Relaxed surfaces of CsCdAl2As3 (Ama2)

Miller indices refer to the conventional cell with roughly a = 7.2 Å, b = 10.2 Å, c = 10.2 Å. A slab's termination, or an adsorbate's site, needn't be the most stable one. Unless it was free, the lattice is the bulk crystal's, which may come from another functional.

A (120) slab (12 Al, 18 As, 6 Cd and 6 Cs atoms), relaxed in r2SCAN with the first 14 atoms held:
42
Lattice="10.2026 0 0 4.9685 8.911 0 0 0 27.9714" pbc="T T F"
As 8.78 6.604 12.34
Al 10.082 4.495 12.416
Al 6.335 2.295 12.491
As 8.785 2.414 12.453
Al 6.313 6.622 12.453
As 5.127 4.458 12.567
Cs 2.487 1.466 13.425
Cd 8.909 0.79 14.548
As 6.26 0.93 14.528
Al 3.788 5.138 14.528
As 11.444 5.088 14.498
Cd 10.06 7.458 14.508
As 5.072 7.337 14.559
Cs 7.628 4.486 15.632
As 8.655 0.774 8.084
As 3.846 5.427 8.092
As 10.03 7.246 8.259
Al 4.478 7.627 8.709
Al 6.457 0.208 8.796
Al 11.759 5.647 8.789
Cs 7.561 4.415 8.993
Cd 10.014 1.575 10.236
Cd 3.854 3.833 10.275
Al 8.813 8.03 10.314
As 11.384 3.915 10.41
As 6.246 8.107 10.395
As 5.103 1.328 10.485
Cs 12.674 7.484 11.873
Al 5.101 1.554 16.595
As 3.752 3.678 16.576
Al 11.444 3.709 16.614
As 10.36 1.47 16.717
Al 6.241 8.108 16.73
As 8.72 8.351 16.704
Cs 12.564 7.41 17.723
Al 8.848 2.566 18.272
Cd 5.5 4.503 18.517
As 6.523 2.067 18.649
Cd 8.505 6.43 18.592
As 10.24 4.48 18.711
As 5.952 6.981 18.932
Cs 2.599 1.528 19.653

A (102) slab (12 Al, 18 As, 6 Cd and 6 Cs atoms), relaxed in r2SCAN with the first 14 atoms held:
42
Lattice="10.1706 0 0 -5.0853 8.8449 0 0 0 28.012" pbc="T T F"
Cs 2.461 4.372 12.384
As 5.085 1.53 13.261
Al 6.31 3.651 13.386
Cd 1.296 8.063 13.4
Al 0 1.362 13.494
As -1.309 3.546 13.531
As 3.953 8.012 13.472
Cs -2.461 7.285 14.481
As 5.085 4.443 15.358
Cd 3.79 2.131 15.497
Al 3.86 6.564 15.483
As 1.132 2.08 15.569
Al 0 4.275 15.591
As 1.309 6.459 15.628
Cs -2.572 7.279 8.357
As -0.101 4.372 8.814
As 4.168 2.198 9.101
Cd 1.574 2.522 9.339
As 3.677 6.643 9.29
Al 1.279 6.21 9.49
Al 4.647 4.453 9.697
Cs 7.725 1.435 10.213
As -0.037 7.445 11.097
Al 3.932 0.851 11.209
Cd -1.175 4.991 11.232
As 1.34 0.655 11.361
As 6.251 5.147 11.357
Al 5.046 7.322 11.388
Cs 7.506 1.324 16.232
As 5.063 7.393 17.458
As 3.762 0.416 17.6
As -1.171 4.977 17.636
Al 1.199 0.679 17.668
Cd 6.318 5.029 17.68
Al 0.067 7.138 17.764
Cs 2.677 4.336 19.018
Al -1.518 3.122 19.219
Al 5.453 0.988 19.29
Cd 3.613 8.482 19.425
As 6.294 3.199 19.681
As 0.226 1.607 19.762
As 1.208 7.689 19.882

A (131) slab (16 Al, 24 As, 8 Cd and 8 Cs atoms), relaxed in r2SCAN with the first 28 atoms held:
56
Lattice="10.2026 0 0 0.1833 12.5817 0 0 0 26.7936" pbc="T T F"
As 9.095 4.363 11.129
Cd 6.445 4.224 11.156
Al 9.041 10.42 11.211
As 6.574 10.442 11.324
As 10.228 8.341 11.817
As 5.048 1.989 11.926
Cd 0.06 2.12 11.934
Al 5.273 8.426 11.947
Cs 2.675 11.525 11.853
Cs 2.665 5.233 11.994
Al 9.019 6.323 12.602
As 6.569 6.448 12.598
Al 6.516 12.505 12.68
As 9.062 12.467 12.726
Al 3.807 2.008 14.15
Cd 1.394 8.393 14.095
As 4.044 8.532 14.068
As 1.34 2.029 14.263
Cs 7.644 3.113 14.792
As 5.177 12.51 14.756
Al 0.038 0.013 14.886
As 10.2 6.159 14.865
Cd 5.211 6.29 14.873
Cs 7.816 9.403 14.933
Al 3.968 10.492 15.541
As 1.519 10.617 15.537
Al 1.282 4.093 15.619
As 3.828 4.055 15.665
As 4.189 0.214 7.919
As 1.214 6.3 8.208
Cd 1.881 12.186 8.387
Al 3.555 6.058 8.75
As 5.081 4.251 8.807
Cs 7.691 7.221 8.83
Cs 7.798 1.022 8.887
As 10.243 10.435 8.974
Cd 4.987 10.673 9.158
Al 0.549 4.328 9.387
Al 3.919 2.142 9.517
As 1.438 2.13 9.603
Al 1.285 8.394 9.673
As 3.857 8.27 9.833
As 9.016 0.261 17.043
As 6.562 6.223 17.205
Al 9.062 6.192 17.156
Cd 6.518 12.51 17.172
Al 5.456 4.109 17.501
Cd 10.086 10.4 17.63
Cs 2.622 7.401 17.797
As 5.156 10.245 17.806
Cs 2.593 1.015 17.948
As 0.092 4.132 17.87
Al 8.612 2.433 18.053
Al 6.765 8.503 18.113
As 9.105 8.257 18.636
As 6.283 2.268 18.692
